Relaxed point defects in Y2Ca3Pd5 (P4/mmm)

Each is one defect in a periodic cell, named by the atoms that it adds and removes. Nearby atoms may have rearranged, and its site needn't be the most stable one. Unless it was free, the lattice is the bulk crystal's, which may come from another functional.

One interstitial H atom (Ca6HPd10Y4), relaxed in r2SCAN with the lattice free:
21
Lattice="-3.502 -3.522 0 -3.502 0 17.5943 -0.0001 0 -35.1885" pbc="T T T"
Ca -3.486 -3.494 -26.468
H -3.486 -1.76 -24.666
Ca -3.486 -3.501 -22.902
Pd -5.239 -1.76 -17.62
Y -6.988 -3.52 -15.879
Pd -5.231 -1.76 -14.296
Ca -6.988 -3.51 -12.348
Pd -5.2 -1.76 -10.629
Pd -1.773 -1.76 -10.629
Pd -5.121 -1.76 -7.081
Pd -1.852 -1.76 -7.081
Pd -5.227 -1.76 -3.351
Y -6.988 -3.517 -1.775
Pd -5.236 -1.76 -0.025
Y -3.486 0 1.715
Pd -5.244 -1.76 3.298
Ca -3.486 -0.01 5.246
Ca -3.486 -0.026 8.721
Ca -3.486 -0.019 12.286
Pd -5.248 -1.76 14.243
Y -3.486 -0.003 15.819
